Relaxed surfaces of Mn4FeC2 (C2)

Miller indices refer to the conventional cell with roughly a = 11.6 Å, b = 4.5 Å, c = 5.0 Å, beta = 97.4°. A slab's termination, or an adsorbate's site, needn't be the most stable one. Unless it was free, the lattice is the bulk crystal's, which may come from another functional.

A (310) slab (12 C, 6 Fe and 24 Mn atoms, net moment 15.9 μB), relaxed in r2SCAN with the first 21 atoms held:
42
Lattice="5.2417 0 0 -0.7321 9.1097 0 0 0 23.1203" pbc="T T F"
Fe 0.022 1.868 6.106
C 4.363 0.112 6.166
Mn 2.635 1.067 6.39
Mn -0.01 8.193 6.496
Mn 2.682 7.534 6.925
Mn 4.562 5.578 7.049
C 0.214 3.768 7.077
Mn 1.898 4.87 7.5
Mn 3.749 3.08 7.7
C 0.915 6.83 7.773
Fe 4.472 0.442 8.157
Mn 1.152 2.388 8.189
C 2.926 1.531 8.748
Mn 1.139 8.943 8.676
C 3.479 5.485 8.881
Fe 4.533 7.232 9.003
Mn -0.017 4.581 9.493
Mn 1.906 6.581 9.48
C 0.298 0.233 9.859
Mn 2.621 3.931 9.993
Mn 4.51 2.02 10.075
Mn 1.884 1.393 10.577
Mn 3.065 8.578 10.65
C 0.846 3.244 10.81
Fe 3.764 5.953 11.142
Mn 0.422 8.015 11.252
Mn 1.112 5.365 11.697
C 2.186 7.057 11.687
C 3.463 1.925 11.844
Fe 4.529 3.644 12.005
Mn -0.033 1.077 12.529
Mn 1.929 2.969 12.453
C 4.761 5.723 12.934
Mn 2.673 0.363 12.962
Mn 3.754 7.641 13.101
C 0.175 8.788 13.457
Mn 3.025 4.995 13.709
Mn 1.091 6.985 13.767
Fe 3.776 2.41 14.12
Mn 0.426 4.324 14.225
C 2.142 3.333 14.455
Mn 1.12 1.617 14.661

A (310) slab (12 C, 6 Fe and 24 Mn atoms, net moment 16.1 μB), relaxed in r2SCAN with the first 21 atoms held:
42
Lattice="5.2417 0 0 -0.7321 9.1097 0 0 0 23.1203" pbc="T T F"
Mn 1.125 1.628 5.971
C 2.151 3.344 6.177
Mn 0.437 4.339 6.409
Fe 3.785 2.422 6.521
Mn 3.036 5.005 6.929
Mn 1.097 6.984 6.878
C 0.176 8.786 7.155
Mn 3.768 7.634 7.531
Mn 2.673 0.347 7.66
C 4.775 5.728 7.72
Mn -0.019 1.063 8.104
Mn 1.931 2.978 8.174
Fe 4.533 3.672 8.626
C 3.479 1.924 8.748
C 2.194 7.08 8.881
Mn 1.139 5.382 8.954
Mn 0.424 7.979 9.423
Fe 3.754 5.964 9.513
C 0.851 3.242 9.835
Mn 1.889 1.383 10.01
Mn 3.063 8.584 9.977
Mn 4.508 2.021 10.523
Mn 2.624 3.947 10.628
C 0.306 0.237 10.764
Mn -0.036 4.568 11.165
Mn 1.903 6.591 11.179
Fe 4.547 7.219 11.665
C 2.923 1.537 11.81
C 3.458 5.488 11.783
Mn 1.141 8.956 11.953
Mn 1.144 2.373 12.426
Fe 4.463 0.445 12.458
Mn 3.73 3.072 12.915
C 0.909 6.819 12.887
Mn 1.887 4.86 13.144
C 0.202 3.754 13.537
Mn 4.554 5.566 13.61
Mn 2.676 7.542 13.713
Mn -0.015 8.209 14.136
Mn 2.628 1.076 14.247
C 4.352 0.122 14.457
Fe 0.016 1.876 14.51

A (310) slab with O added as an adsorbate (24 C, 12 Fe, 48 Mn and 1 O atoms, net moment 33 μB), relaxed in r2SCAN with the first 42 atoms held:
85
Lattice="4.5096 9.1097 0 -10.4834 0 0 0 0 23.1203" pbc="T T F"
Fe -5.219 1.868 6.106
Fe 0.022 1.868 6.106
C -6.12 0.112 6.166
C -0.878 0.112 6.166
Mn -7.848 1.067 6.39
Mn -2.606 1.067 6.39
Mn -5.252 8.193 6.496
Mn -0.01 8.193 6.496
Mn -2.559 7.534 6.925
Mn 2.682 7.534 6.925
Mn -5.921 5.578 7.049
Mn -0.679 5.578 7.049
C -5.028 3.768 7.077
C 0.214 3.768 7.077
Mn -3.344 4.87 7.5
Mn 1.898 4.87 7.5
Mn -6.734 3.08 7.7
Mn -1.492 3.08 7.7
C -4.327 6.83 7.773
C 0.915 6.83 7.773
Fe -6.012 0.442 8.157
Fe -0.77 0.442 8.157
Mn -4.09 2.388 8.189
Mn 1.152 2.388 8.189
C -7.557 1.531 8.748
C -2.316 1.531 8.748
Mn -4.102 8.943 8.676
Mn 1.139 8.943 8.676
C -7.004 5.485 8.881
C -1.762 5.485 8.881
Fe -5.95 7.232 9.003
Fe -0.708 7.232 9.003
Mn -5.259 4.581 9.493
Mn -0.017 4.581 9.493
Mn -3.336 6.581 9.48
Mn 1.906 6.581 9.48
C -10.185 0.233 9.859
C -4.944 0.233 9.859
Mn -7.862 3.931 9.993
Mn -2.62 3.931 9.993
Mn -5.974 2.02 10.075
Mn -0.732 2.02 10.075
Mn -8.59 1.382 10.575
Mn -3.355 1.383 10.571
Mn -2.176 8.573 10.65
Mn 3.065 8.572 10.65
C -4.399 3.245 10.809
C 0.846 3.234 10.798
Fe -6.714 5.952 11.144
Fe -1.474 5.962 11.132
Mn -4.813 8.005 11.25
Mn 0.428 8.001 11.246
Mn -4.137 5.365 11.71
Mn 1.126 5.365 11.693
C -3.051 7.049 11.696
C 2.198 7.057 11.71
C -1.777 1.924 11.837
C -7.017 1.933 11.864
Fe -0.707 3.649 11.986
Fe -5.955 3.65 12.026
Mn -8.568 2.955 12.444
Mn -3.301 2.979 12.431
Mn -5.25 1.073 12.496
Mn -0.027 1.052 12.491
C -0.461 5.764 12.9
Mn -7.799 0.356 12.972
Mn -2.584 0.373 12.977
C -5.707 5.7 12.961
Mn 3.764 7.633 13.104
Mn -1.477 7.658 13.105
C -5.057 8.78 13.445
C 0.174 8.808 13.52
Mn -2.211 5.048 13.632
Mn -7.478 5.004 13.671
Mn -4.137 6.977 13.776
Mn 1.09 6.997 13.76
Fe -1.426 2.413 14.066
Fe -6.782 2.45 14.163
Mn 0.391 4.362 14.222
Mn -4.812 4.272 14.326
C -8.431 3.335 14.397
C -2.989 3.39 14.355
Mn -9.413 1.606 14.641
Mn -4.074 1.672 14.734
O -5.477 2.751 15.412

A (310) slab (24 C, 12 Fe and 48 Mn atoms, net moment 31.9 μB), relaxed in r2SCAN with the first 42 atoms held:
84
Lattice="4.5096 9.1097 0 -10.4834 0 0 0 0 23.1203" pbc="T T F"
Fe -5.219 1.868 6.106
Fe 0.022 1.868 6.106
C -6.12 0.112 6.166
C -0.878 0.112 6.166
Mn -7.848 1.067 6.39
Mn -2.606 1.067 6.39
Mn -5.252 8.193 6.496
Mn -0.01 8.193 6.496
Mn -2.559 7.534 6.925
Mn 2.682 7.534 6.925
Mn -5.921 5.578 7.049
Mn -0.679 5.578 7.049
C -5.028 3.768 7.077
C 0.214 3.768 7.077
Mn -3.344 4.87 7.5
Mn 1.898 4.87 7.5
Mn -6.734 3.08 7.7
Mn -1.492 3.08 7.7
C -4.327 6.83 7.773
C 0.915 6.83 7.773
Fe -6.012 0.442 8.157
Fe -0.77 0.442 8.157
Mn -4.09 2.388 8.189
Mn 1.152 2.388 8.189
C -7.557 1.531 8.748
C -2.316 1.531 8.748
Mn -4.102 8.943 8.676
Mn 1.139 8.943 8.676
C -7.004 5.485 8.881
C -1.762 5.485 8.881
Fe -5.95 7.232 9.003
Fe -0.708 7.232 9.003
Mn -5.259 4.581 9.493
Mn -0.017 4.581 9.493
Mn -3.336 6.581 9.48
Mn 1.906 6.581 9.48
C -10.185 0.233 9.859
C -4.944 0.233 9.859
Mn -7.862 3.931 9.993
Mn -2.62 3.931 9.993
Mn -5.974 2.02 10.075
Mn -0.732 2.02 10.075
Mn -8.6 1.393 10.577
Mn -3.358 1.392 10.577
Mn -2.178 8.577 10.65
Mn 3.065 8.577 10.65
C -4.396 3.245 10.808
C 0.846 3.245 10.811
Fe -6.719 5.952 11.143
Fe -1.478 5.953 11.142
Mn -4.819 8.016 11.253
Mn 0.421 8.015 11.252
Mn -4.13 5.364 11.697
Mn 1.112 5.365 11.697
C -3.056 7.056 11.691
C 2.186 7.058 11.687
C -7.022 1.926 11.843
C -1.779 1.925 11.844
Fe -5.955 3.644 12.006
Fe -0.713 3.643 12.006
Mn -5.277 1.074 12.531
Mn -0.034 1.077 12.53
Mn -8.555 2.97 12.453
Mn -3.315 2.969 12.451
C -5.722 5.724 12.935
C -0.48 5.725 12.931
Mn -7.811 0.363 12.961
Mn -2.57 0.362 12.961
Mn -1.489 7.64 13.101
Mn 3.755 7.64 13.101
C -5.067 8.787 13.453
C 0.175 8.786 13.453
Mn -7.459 4.995 13.708
Mn -2.216 4.992 13.703
Mn -4.148 6.985 13.766
Mn 1.091 6.985 13.764
Fe -6.71 2.41 14.121
Fe -1.467 2.409 14.12
Mn -4.816 4.325 14.225
Mn 0.424 4.326 14.224
C -8.342 3.333 14.453
C -3.101 3.333 14.452
Mn -9.365 1.619 14.66
Mn -4.129 1.622 14.659
